Relaxed point defects in ErVO4 (I41/a)

Each is one defect in a periodic cell, named by the atoms that it adds and removes. Nearby atoms may have rearranged, and its site needn't be the most stable one. Unless it was free, the lattice is the bulk crystal's, which may come from another functional.

One interstitial H atom (Er10HO40V10, charge -1), loosely relaxed in r2SCAN:
61
Lattice="7.484 2.4947 -5.5294 -2.4947 7.484 -5.5294 7.484 2.4947 5.5294" pbc="T T T"
O 4.231 7.431 -7.827
O 5.721 9.999 -7.796
Er 7.515 6.267 -6.918
V 4.966 8.713 -6.916
O 8.416 9.495 -6.129
O 6.199 7.947 -5.984
O 1.266 7.964 -6.027
O 3.697 9.435 -5.998
O 6.3 5.49 -5.057
O -1.313 6.986 -5.055
H 9.981 8.73 -5.131
O 1.294 5.513 -5.031
O 3.693 6.964 -5.027
O 8.711 6.953 -5.034
O 11.242 10.511 -5.039
Er 7.482 3.744 -4.155
V -0.017 6.246 -4.165
V 5.005 6.228 -4.165
Er 7.495 8.759 -4.195
Er 2.485 3.793 -4.096
V 9.986 6.198 -4.139
Er 2.498 8.685 -4.095
V 9.97 11.264 -4.139
O 4.288 4.925 -3.303
O 10.731 7.489 -3.256
O 0.697 7.55 -3.304
O 9.222 9.972 -3.257
O 5.766 2.536 -3.239
O 9.201 4.947 -3.24
O -0.738 4.975 -3.236
O 5.723 7.5 -3.236
O 3.274 2.5 -2.293
O 6.753 4.967 -2.267
O 11.694 4.984 -2.292
O 8.24 7.535 -2.297
O 13.235 7.504 -2.308
O 6.721 9.957 -2.308
O 1.814 4.917 -2.159
O 3.175 7.558 -2.161
V 2.495 1.239 -1.398
Er 5.015 3.728 -1.381
Er 9.954 3.753 -1.38
V 12.468 6.246 -1.396
V 7.502 6.256 -1.386
Er 4.958 8.7 -1.389
Er 9.979 8.729 -1.394
V 2.494 6.239 -1.164
O 4.057 5.476 -0.605
O 1.234 1.991 -0.484
O 8.773 5.533 -0.47
O 13.732 5.493 -0.487
O 6.27 7.02 -0.452
O 11.204 7.004 -0.493
O 3.775 2.964 0.491
O 8.715 3.016 0.504
O 6.252 4.471 0.506
O 11.192 4.524 0.494
Er 4.972 6.212 1.335
V 7.484 3.743 1.45
O 6.712 2.445 2.313
O 8.252 5.042 2.314

One interstitial H atom (Er10HO40V10, atomic moments summing to 1 μB), loosely relaxed in r2SCAN:
61
Lattice="7.484 2.4947 -5.5294 -2.4947 7.484 -5.5294 7.484 2.4947 5.5294" pbc="T T T"
O 4.193 7.37 -7.833
O 5.672 10.182 -7.665
Er 7.507 6.254 -6.915
V 4.93 8.597 -6.782
O 1.237 7.947 -5.997
O 6.364 7.971 -5.997
O 3.591 9.511 -6.038
O 8.732 9.478 -6.002
O 3.798 7.05 -5.113
O 11.257 10.476 -5.064
O 1.319 5.482 -5.034
O 6.292 5.478 -5.048
O -1.295 6.979 -5.039
O 8.717 6.982 -5.044
Er 2.509 3.729 -4.151
Er 7.491 3.739 -4.21
V 0.014 6.241 -4.168
V 5.01 6.237 -4.17
Er 7.479 8.727 -4.159
Er 2.504 8.758 -4.189
V 9.973 6.226 -4.137
V 9.998 11.213 -4.137
O 5.756 2.527 -3.272
O 4.248 4.97 -3.275
O 9.226 4.949 -3.242
O -0.754 5.023 -3.224
O 0.715 7.512 -3.237
O 5.757 7.47 -3.22
O 10.733 7.491 -3.24
O 9.207 9.95 -3.25
O 3.249 2.496 -2.299
O 1.781 4.948 -2.274
O 11.745 4.971 -2.307
O 3.233 7.506 -2.314
O 8.236 7.492 -2.292
O 13.253 7.507 -2.292
O 6.724 9.93 -2.284
O 6.751 4.888 -2.234
H 7.598 3.44 -1.777
V 2.49 1.229 -1.393
Er 4.938 3.72 -1.373
Er 10.076 3.747 -1.362
V 2.512 6.236 -1.383
V 7.496 6.226 -1.38
V 12.489 6.245 -1.396
Er 4.985 8.716 -1.392
Er 9.991 8.725 -1.402
O 1.221 1.992 -0.498
O 3.797 5.507 -0.483
O 8.783 5.489 -0.499
O 13.763 5.485 -0.507
O 6.245 6.985 -0.46
O 11.223 6.993 -0.483
O 3.743 2.989 0.469
O 8.773 3.016 0.501
O 6.22 4.491 0.495
O 11.228 4.498 0.479
V 7.487 3.741 1.397
Er 4.98 6.249 1.411
O 6.749 2.443 2.278
O 8.236 5.042 2.278

One interstitial H atom (Er28HO112V28, charge +1), loosely relaxed in r2SCAN:
169
Lattice="0 -4.9893 -11.0588 -2.4947 12.4734 -5.5294 12.4734 -2.4947 5.5294" pbc="T T T"
V -0.01 6.264 -15.212
O -0.832 5.086 -14.234
O 1.734 4.973 -13.348
O -1.791 7.728 -13.237
H -2.383 8.514 -12.967
V 2.491 1.254 -12.442
Er 0.007 3.742 -12.449
V 2.49 6.236 -12.438
O -1.256 5.524 -11.558
O 3.764 0.504 -11.541
O 1.211 2.006 -11.548
O 3.771 5.493 -11.543
O 1.213 6.984 -11.53
O 3.768 -1.993 -10.588
O 1.207 -0.485 -10.587
O -1.224 3.023 -10.59
O 3.767 3.004 -10.58
O 8.765 2.983 -10.575
O 1.204 4.5 -10.583
O 6.225 4.497 -10.575
O -1.195 8.014 -10.551
Er -0.01 -3.696 -9.796
V 2.491 -1.236 -9.693
Er -0.003 1.262 -9.685
Er 4.983 1.251 -9.682
V 7.491 3.736 -9.674
V 2.485 3.75 -9.686
Er 4.988 6.232 -9.683
Er 0.006 6.253 -9.655
O 3.205 -4.938 -8.768
O 1.747 -2.502 -8.785
O 6.743 -2.525 -8.783
O 3.233 0.035 -8.781
O 8.229 0.02 -8.776
O 1.747 2.473 -8.78
O 6.741 2.462 -8.778
O 3.235 5.022 -8.782
O 8.286 4.977 -8.754
O 1.752 7.46 -8.764
O -1.755 10.029 -8.766
O 5.713 -4.953 -7.807
O 4.268 -2.506 -7.823
O 9.234 -2.521 -7.812
O 0.74 0.02 -7.815
O 5.729 0.035 -7.816
O 10.729 0.044 -7.823
O 9.201 2.407 -7.791
O -0.746 2.462 -7.82
O 4.242 2.46 -7.809
O 0.747 5.027 -7.812
O 5.735 5.006 -7.828
O -0.751 7.471 -7.803
O 4.255 7.456 -7.814
O 0.744 10.014 -7.8
Er 2.613 -3.695 -6.88
Er 7.482 -3.736 -6.921
V 0.019 -1.263 -6.919
V 4.998 -1.234 -6.901
V 9.977 -1.234 -6.925
Er 2.488 1.249 -6.91
Er 7.45 1.218 -6.899
V 0 3.742 -6.922
V 4.989 3.735 -6.912
V 9.934 3.684 -6.932
Er 2.498 6.236 -6.911
Er 7.415 6.237 -6.913
V -0.001 8.74 -6.896
V 4.987 8.737 -6.909
O 11.246 -6.985 -6.033
O 8.7 -5.486 -6.024
O 1.291 -1.988 -6.016
O 6.275 -1.984 -6.009
O 11.247 -1.974 -6.012
O 3.709 -0.501 -6.011
O 8.703 -0.5 -6.014
O 1.276 3.003 -6.018
O 6.269 2.995 -6.011
O 8.72 4.449 -6.028
O 3.716 4.487 -6.015
O 1.281 7.99 -6.01
O 6.266 7.984 -6.011
O -1.268 9.495 -5.981
O 3.71 9.482 -6.01
O 11.249 -4.472 -5.078
O 8.71 6.94 -5.051
O -1.275 6.984 -5.062
O 3.715 6.983 -5.051
O 6.27 -4.483 -5.043
O 3.74 -2.975 -5.029
O 8.691 -2.992 -5.046
O 1.27 0.498 -5.048
O 6.252 0.497 -5.043
O 3.71 1.993 -5.048
O 8.7 1.99 -5.041
O 1.278 5.503 -5.046
O 6.267 5.482 -5.048
O 1.259 10.474 -5.028
O -1.293 12.006 -5.046
V 9.97 -3.743 -4.162
Er 2.492 3.747 -4.153
V 0 6.25 -4.152
V 5.006 -3.741 -4.128
Er 2.494 -1.237 -4.132
Er 7.484 -1.239 -4.141
V 4.98 1.249 -4.14
V 9.974 1.244 -4.138
V -0.001 1.254 -4.149
Er 7.469 3.728 -4.125
V 4.988 6.236 -4.149
V 9.987 6.232 -4.122
Er 2.5 8.732 -4.144
Er 7.488 8.716 -4.147
O 9.256 -5.036 -3.258
O 0.742 2.538 -3.257
O 10.731 2.524 -3.251
O -0.753 4.977 -3.254
O 0.728 7.549 -3.259
O 5.747 -2.465 -3.228
O 10.742 -2.506 -3.235
O 4.237 -0.027 -3.238
O 9.242 -0.048 -3.245
O 5.733 2.523 -3.242
O 9.236 4.936 -3.25
O 4.242 4.963 -3.247
O 5.733 7.511 -3.247
O 4.238 9.956 -3.243
O 8.238 -2.473 -2.286
O 1.741 -0.019 -2.284
O 6.737 -0.032 -2.28
O 3.244 2.523 -2.294
O 8.233 2.509 -2.285
O 1.745 4.977 -2.296
O 6.738 4.959 -2.279
O 3.236 7.518 -2.286
O 8.23 7.506 -2.286
O 6.733 9.946 -2.296
O 11.767 -5.139 -2.235
Er 9.981 -1.252 -1.383
Er 4.988 -1.24 -1.376
V 7.482 1.241 -1.376
V 2.496 1.255 -1.391
Er 4.987 3.745 -1.38
Er 9.976 3.733 -1.385
Er -0.005 3.77 -1.404
V 7.481 6.236 -1.379
Er 4.989 8.731 -1.385
Er 9.972 8.729 -1.386
O 11.211 -3.032 -0.495
O 3.757 0.498 -0.475
O 8.759 0.491 -0.48
O 1.214 2.025 -0.513
O 6.205 1.993 -0.48
O 11.198 1.987 -0.487
O 8.762 5.489 -0.482
O 6.207 6.989 -0.481
O 8.764 -2.005 0.479
O 6.202 -0.502 0.483
O 11.194 -0.512 0.469
O 8.762 2.994 0.475
O 6.206 4.491 0.48
V 7.485 -1.252 1.375
Er 9.974 1.246 1.373
Er 4.993 1.257 1.371
V 7.484 3.74 1.374
Er 9.976 6.214 1.37
O 11.722 -2.52 2.276
O 8.222 0.024 2.281
O 10.72 0.034 3.23
V 9.969 -1.243 4.124

One interstitial Cu atom (CuEr10O40V10, charge +3), loosely relaxed in r2SCAN:
61
Lattice="7.484 2.4947 -5.5294 -2.4947 7.484 -5.5294 7.484 2.4947 5.5294" pbc="T T T"
O 4.169 7.484 -7.838
O 5.771 10.001 -7.834
Er 7.482 6.252 -6.986
V 4.964 8.742 -6.941
O 8.623 9.45 -6.07
O 6.152 7.909 -6
O 1.252 8.002 -6.03
O 3.72 9.505 -6.025
O 1.147 5.352 -5.205
O -1.241 6.943 -5.131
O 3.529 6.98 -5.063
O 11.217 10.554 -5.046
O 6.441 5.446 -4.907
O 8.52 7.054 -4.907
V 4.852 6.253 -4.27
Er 7.563 3.515 -4.214
V 0.002 6.201 -4.186
V 10.089 6.244 -4.245
Er 2.484 8.754 -4.156
Er 7.399 8.996 -4.222
Er 2.549 3.727 -4.132
V 9.973 11.25 -4.094
Cu 7.462 6.262 -3.615
O 9.34 4.97 -3.359
O 5.615 7.521 -3.381
O 5.75 2.601 -3.254
O -0.783 4.976 -3.26
O 0.766 7.472 -3.313
O 9.2 9.921 -3.253
O 4.258 5.064 -3.216
O 10.682 7.455 -3.214
O 3.3 2.534 -2.313
O 1.737 4.955 -2.325
O 11.736 4.996 -2.26
O 6.859 5.088 -2.267
O 8.088 7.401 -2.269
O 3.219 7.528 -2.264
O 13.219 7.554 -2.331
O 6.693 9.979 -2.305
V 2.501 1.273 -1.419
Er 10.02 3.737 -1.433
Er 5.019 3.756 -1.408
V 2.449 6.246 -1.409
V 12.51 6.272 -1.403
Er 4.943 8.766 -1.436
Er 9.929 8.756 -1.409
V 7.468 6.241 -1.04
O 13.828 5.559 -0.551
O 1.319 2.094 -0.464
O 3.599 5.432 -0.388
O 8.886 5.478 -0.436
O 6.063 7.027 -0.442
O 11.378 7.105 -0.367
O 6.335 4.673 0.324
O 8.717 3.062 0.391
O 3.927 3.048 0.47
O 11.228 4.47 0.478
V 7.478 3.806 1.336
Er 4.914 6.292 1.396
O 6.705 2.545 2.212
O 8.258 5.026 2.272

One interstitial Cu atom (CuEr10O40V10, atomic moments summing to 1 μB), loosely relaxed in r2SCAN:
61
Lattice="7.484 2.4947 -5.5294 -2.4947 7.484 -5.5294 7.484 2.4947 5.5294" pbc="T T T"
O 4.228 7.473 -7.815
O 5.753 9.985 -7.803
Er 7.505 6.24 -6.866
V 4.979 8.735 -6.903
O 8.666 9.415 -6.134
O 1.277 7.972 -6.015
O 6.223 7.957 -5.975
O 3.71 9.497 -6.01
O 1.286 5.475 -5.065
O 3.702 7 -5.063
O 6.241 5.471 -5.029
O -1.253 7.004 -5.026
O 8.644 6.952 -4.965
O 11.316 10.51 -4.968
Cu 9.977 8.728 -4.737
Er 2.489 3.704 -4.173
V 0.026 6.237 -4.158
V 4.964 6.236 -4.159
Er 2.496 8.771 -4.175
Er 7.481 3.743 -4.133
V 9.978 6.153 -4.099
Er 7.323 8.709 -4.099
V 9.979 11.309 -4.102
O 10.768 7.54 -3.275
O 9.186 9.925 -3.277
O 5.745 2.639 -3.233
O 9.219 4.849 -3.229
O -0.714 4.99 -3.203
O 4.175 5.005 -3.239
O 0.81 7.472 -3.24
O 5.699 7.485 -3.204
O 3.261 2.473 -2.324
O 1.746 4.857 -2.328
O 6.72 4.981 -2.272
O 11.706 5.01 -2.323
O 8.245 7.493 -2.289
O 13.248 7.537 -2.252
O 3.242 7.616 -2.33
O 6.708 9.922 -2.25
V 2.493 6.238 -1.591
V 2.494 1.237 -1.384
Er 4.979 3.746 -1.39
Er 9.99 3.734 -1.388
V 7.49 6.235 -1.375
V 12.469 6.248 -1.383
Er 9.979 8.732 -1.389
Er 4.97 8.725 -1.336
O 3.805 5.554 -0.608
O 1.225 2 -0.484
O 8.76 5.472 -0.484
O 13.738 5.483 -0.487
O 11.195 6.997 -0.481
O 6.249 7.011 -0.444
O 3.77 3 0.45
O 8.764 2.995 0.475
O 6.203 4.493 0.477
O 11.195 4.489 0.451
V 7.484 3.742 1.371
Er 5.144 6.266 1.428
O 6.749 2.475 2.28
O 8.215 5.011 2.28

One interstitial Cu atom (CuEr10O40V10, charge +2, atomic moments summing to 0.9 μB), loosely relaxed in r2SCAN:
61
Lattice="7.484 2.4947 -5.5294 -2.4947 7.484 -5.5294 7.484 2.4947 5.5294" pbc="T T T"
O 4.192 7.468 -7.827
O 5.761 9.996 -7.85
Er 7.48 6.253 -6.967
V 4.969 8.742 -6.941
O 8.649 9.492 -6.065
O 1.256 8 -6.036
O 6.191 7.954 -6.002
O 3.717 9.503 -6.033
O 1.203 5.418 -5.121
O -1.247 6.948 -5.118
O 3.586 6.99 -5.076
O 11.23 10.53 -5.052
O 6.353 5.455 -4.985
O 8.608 7.049 -4.982
Er 7.53 3.537 -4.223
V 0.002 6.221 -4.161
V 10.063 6.246 -4.23
V 4.888 6.26 -4.245
Er 2.485 8.753 -4.163
Er 7.426 8.976 -4.228
Er 2.53 3.743 -4.133
V 9.974 11.246 -4.123
Cu 7.467 6.259 -3.644
O 5.74 2.577 -3.255
O 9.298 4.968 -3.342
O 0.757 7.508 -3.296
O 5.653 7.532 -3.349
O 9.213 9.938 -3.254
O -0.773 4.975 -3.246
O 4.263 5.039 -3.236
O 10.687 7.477 -3.232
O 3.279 2.547 -2.303
O 1.745 4.971 -2.309
O 11.723 4.99 -2.288
O 3.231 7.526 -2.288
O 13.213 7.535 -2.31
O 6.703 9.989 -2.321
O 6.832 5.033 -2.23
O 8.123 7.464 -2.236
V 2.498 1.274 -1.417
Er 5.014 3.766 -1.4
Er 9.998 3.756 -1.431
V 2.468 6.257 -1.402
V 12.486 6.255 -1.398
Er 9.938 8.745 -1.4
Er 4.963 8.751 -1.432
V 7.474 6.25 -1.124
O 1.277 2.055 -0.475
O 13.792 5.511 -0.539
O 3.673 5.47 -0.432
O 8.858 5.5 -0.438
O 6.097 7.008 -0.436
O 11.29 7.051 -0.422
O 8.719 3.066 0.405
O 6.268 4.601 0.411
O 3.878 3.034 0.453
O 11.213 4.48 0.476
V 7.472 3.792 1.364
Er 4.937 6.276 1.398
O 6.715 2.508 2.231
O 8.245 5.037 2.281

One interstitial Cu atom (CuEr28O112V28, charge +1), relaxed in r2SCAN:
169
Lattice="0 -4.9893 -11.0588 -2.4947 12.4734 -5.5294 12.4734 -2.4947 5.5294" pbc="T T T"
V -0.011 6.23 -15.205
O -0.751 4.956 -14.303
O 1.75 4.955 -13.332
O -1.75 7.516 -13.34
Er -0.011 3.738 -12.443
V 2.491 6.231 -12.432
O 3.761 0.495 -11.529
O 1.217 1.998 -11.541
O -1.222 5.496 -11.541
O 3.773 5.498 -11.539
O 1.22 6.994 -11.536
O 3.764 -2.024 -10.561
O 1.157 -0.492 -10.591
O -1.225 3.003 -10.581
O 3.742 3.038 -10.608
O 8.762 2.991 -10.579
O 1.199 4.506 -10.581
O 6.206 4.476 -10.566
O -1.214 7.989 -10.572
Er -0.006 -3.747 -9.675
V 2.426 -1.233 -9.704
Er -0.02 1.268 -9.676
Er 4.97 1.433 -9.712
V 7.495 3.744 -9.674
V 2.47 3.772 -9.676
Er -0.006 6.247 -9.674
Er 4.996 6.239 -9.672
Cu 5.003 -1.254 -9.143
O 3.226 -4.963 -8.766
O 6.773 -2.555 -8.819
O 1.751 -2.501 -8.768
O 8.228 0.004 -8.77
O 3.207 0.06 -8.815
O 1.743 2.484 -8.782
O 6.75 2.464 -8.767
O 3.234 5.034 -8.778
O 8.235 5.019 -8.774
O 1.746 7.461 -8.772
O -1.76 10.004 -8.766
O 5.747 -4.988 -7.826
O 9.226 -2.529 -7.82
O 0.753 0.031 -7.818
O 10.717 0.025 -7.818
O -0.74 2.469 -7.813
O 4.231 2.494 -7.819
O 9.232 2.459 -7.811
O 0.75 5.023 -7.819
O 5.737 5.017 -7.807
O 4.247 7.449 -7.817
O -0.746 7.46 -7.813
O 0.741 10.006 -7.808
O 4.285 -2.541 -7.709
O 5.692 0.045 -7.71
Er 7.501 -3.765 -6.908
Er 2.485 -3.75 -6.891
V 9.973 -1.252 -6.915
V 0.004 -1.245 -6.914
Er 2.479 1.268 -6.905
Er 7.489 1.256 -6.89
V 0.007 3.747 -6.917
V 9.976 3.74 -6.914
V 4.992 3.752 -6.898
Er 2.493 6.244 -6.908
Er 7.489 6.236 -6.909
V -0.005 8.732 -6.905
V 4.997 8.721 -6.915
V 4.988 -1.249 -6.729
O 11.255 -6.99 -6.005
O 8.701 -5.505 -6.014
O 1.274 -1.995 -6.007
O 6.322 -2.014 -5.953
O 11.247 -1.99 -6.013
O 3.656 -0.483 -5.952
O 8.702 -0.502 -6.009
O 1.282 3.003 -6.011
O 6.262 2.988 -6.004
O 3.713 4.495 -6.006
O 8.703 4.483 -6.009
O 1.275 7.992 -6.007
O 6.269 7.975 -6.01
O -1.279 9.481 -6.002
O 3.718 9.457 -6.014
O 11.255 -4.498 -5.052
O -1.272 6.988 -5.055
O 6.266 -4.496 -5.048
O 3.737 -2.971 -5.045
O 8.716 -3.01 -5.048
O 1.266 0.506 -5.046
O 6.237 0.473 -5.046
O 3.712 2 -5.042
O 8.692 1.989 -5.04
O 1.276 5.495 -5.047
O 6.264 5.484 -5.048
O 3.712 6.978 -5.047
O 8.704 6.976 -5.048
O 1.282 10.488 -5.034
O -1.28 11.972 -5.049
V 4.999 -3.745 -4.14
V 9.988 -3.75 -4.142
Er 7.514 -1.253 -4.125
Er 2.468 -1.249 -4.124
V -0.003 1.248 -4.14
V 4.978 1.244 -4.137
V 9.977 1.251 -4.143
Er 2.488 3.748 -4.144
Er 7.484 3.741 -4.145
V -0.003 6.237 -4.149
V 4.989 6.234 -4.148
V 9.976 6.233 -4.143
Er 2.492 8.721 -4.148
Er 7.495 8.716 -4.148
O 4.249 9.935 -3.255
O 9.239 -5.025 -3.242
O 5.749 -2.473 -3.236
O 10.731 -2.467 -3.246
O 4.229 -0.029 -3.235
O 9.243 -0.026 -3.236
O 0.745 2.524 -3.241
O 5.737 2.519 -3.243
O 10.727 2.528 -3.248
O -0.75 4.959 -3.25
O 4.242 4.956 -3.245
O 9.229 4.958 -3.243
O 0.742 7.511 -3.244
O 5.739 7.508 -3.25
O 11.735 -5.017 -2.286
O 8.241 -2.468 -2.274
O 1.733 -0.02 -2.276
O 6.735 -0.028 -2.289
O 3.242 2.52 -2.276
O 8.232 2.522 -2.278
O 1.745 4.957 -2.277
O 6.735 4.96 -2.276
O 3.243 7.506 -2.29
O 8.233 7.502 -2.281
O 6.74 9.944 -2.287
Er 4.996 -1.275 -1.403
Er 9.992 -1.251 -1.383
V 2.493 1.245 -1.378
V 7.485 1.241 -1.384
Er -0.019 3.741 -1.395
Er 4.988 3.74 -1.41
Er 9.996 3.742 -1.396
V 2.492 6.238 -1.384
V 7.48 6.237 -1.378
Er 4.987 8.746 -1.404
Er 9.974 8.728 -1.38
O 11.203 -3.002 -0.482
O 3.773 0.477 -0.494
O 8.761 0.494 -0.481
O 1.238 2.008 -0.462
O 6.216 1.996 -0.472
O 11.208 1.992 -0.484
O 8.741 5.477 -0.466
O 6.199 7.005 -0.495
O 6.238 -0.546 0.443
O 8.785 -2.012 0.481
O 11.2 -0.505 0.479
O 8.825 2.986 0.463
O 6.22 4.521 0.49
Er 5.005 1.055 1.341
V 7.555 3.727 1.35
V 7.51 -1.276 1.376
Er 9.997 1.227 1.379
Er 9.986 6.238 1.382
O 11.725 -2.527 2.286
O 8.234 0.012 2.274
O 10.722 0.02 3.243
V 9.981 -1.257 4.147

One interstitial Zn atom (Er10O40V10Zn), loosely relaxed in r2SCAN:
61
Lattice="7.484 2.4947 -5.5294 -2.4947 7.484 -5.5294 7.484 2.4947 5.5294" pbc="T T T"
O 4.213 7.507 -7.801
O 5.763 9.967 -7.794
V 4.98 8.742 -6.87
Er 7.525 6.249 -6.849
O 8.706 9.353 -6.169
O 1.276 7.97 -6.008
O 3.711 9.545 -6.003
O 6.222 7.931 -5.95
O 1.289 5.452 -5.083
O 3.708 7.03 -5.083
O 6.253 5.463 -4.998
O -1.269 7.01 -4.995
O 8.729 6.99 -4.905
O 11.236 10.465 -4.908
Zn 9.981 8.728 -4.79
Er 2.47 3.692 -4.185
V 0.029 6.217 -4.17
V 4.961 6.256 -4.169
Er 2.511 8.786 -4.185
Er 7.48 3.742 -4.13
Er 7.286 8.695 -4.075
V 10.018 6.117 -4.028
V 9.944 11.344 -4.044
O 10.793 7.598 -3.312
O 9.167 9.874 -3.313
O 5.734 2.676 -3.22
O 9.22 4.809 -3.216
O -0.701 4.984 -3.189
O 4.101 5.08 -3.229
O 0.884 7.401 -3.227
O 5.692 7.489 -3.191
O 3.301 2.414 -2.369
O 11.656 5.078 -2.375
O 1.73 4.748 -2.343
O 6.704 4.998 -2.266
O 8.267 7.455 -2.279
O 3.26 7.728 -2.347
O 13.249 7.57 -2.219
O 6.709 9.888 -2.221
V 2.492 6.24 -1.808
V 2.489 1.225 -1.388
Er 10.026 3.67 -1.385
Er 4.94 3.81 -1.383
V 12.471 6.261 -1.387
Er 9.981 8.732 -1.378
V 7.491 6.226 -1.347
Er 4.951 8.718 -1.322
O 3.764 5.613 -0.647
O 1.236 2.011 -0.484
O 8.757 5.423 -0.478
O 13.717 5.464 -0.479
O 11.196 7 -0.475
O 6.257 7.038 -0.421
O 3.757 3.014 0.441
O 11.205 4.473 0.439
O 8.783 2.967 0.464
O 6.179 4.518 0.468
V 7.482 3.742 1.327
Er 5.188 6.278 1.458
O 6.752 2.516 2.276
O 8.208 4.972 2.272

One interstitial Zn atom (Er10O40V10Zn, charge +1, atomic moments summing to 0.9 μB), loosely relaxed in r2SCAN:
61
Lattice="7.484 2.4947 -5.5294 -2.4947 7.484 -5.5294 7.484 2.4947 5.5294" pbc="T T T"
O 4.198 7.515 -7.822
O 5.75 9.977 -7.803
Er 7.507 6.24 -6.874
V 4.969 8.742 -6.884
O 8.684 9.354 -6.124
O 6.209 7.932 -5.97
O 1.268 7.973 -5.994
O 3.703 9.541 -6.008
O 1.28 5.454 -5.078
O 3.712 7.025 -5.077
O 6.243 5.464 -5.003
O -1.256 7.011 -5.002
O 8.733 6.95 -4.915
O 11.227 10.511 -4.923
Zn 9.979 8.726 -4.791
Er 2.458 3.692 -4.169
V 0.028 6.223 -4.164
V 4.96 6.252 -4.163
Er 2.525 8.786 -4.17
Er 7.482 3.743 -4.134
Er 7.277 8.705 -4.103
V 10.004 6.14 -4.03
V 9.955 11.32 -4.039
O 10.779 7.588 -3.294
O 9.18 9.877 -3.298
O 5.714 2.656 -3.23
O 9.247 4.829 -3.226
O -0.714 4.992 -3.201
O 4.106 5.077 -3.211
O 0.875 7.405 -3.213
O 5.702 7.485 -3.201
O 3.3 2.404 -2.359
O 11.662 5.083 -2.362
O 1.722 4.734 -2.335
O 6.719 4.989 -2.274
O 8.278 7.451 -2.293
O 3.265 7.74 -2.338
O 13.232 7.563 -2.237
O 6.726 9.899 -2.239
V 2.496 6.236 -1.815
V 2.49 1.22 -1.38
Er 10.026 3.645 -1.371
Er 4.941 3.833 -1.372
V 7.501 6.226 -1.356
V 12.473 6.266 -1.381
Er 9.98 8.731 -1.356
Er 4.967 8.727 -1.348
O 3.791 5.612 -0.597
O 1.234 2.005 -0.489
O 8.765 5.427 -0.481
O 13.725 5.476 -0.49
O 11.202 6.995 -0.461
O 6.264 7.037 -0.439
O 3.717 3.018 0.462
O 8.788 2.974 0.464
O 6.176 4.513 0.466
O 11.245 4.467 0.462
V 7.483 3.743 1.324
Er 5.193 6.268 1.427
O 6.764 2.512 2.27
O 8.199 4.976 2.269
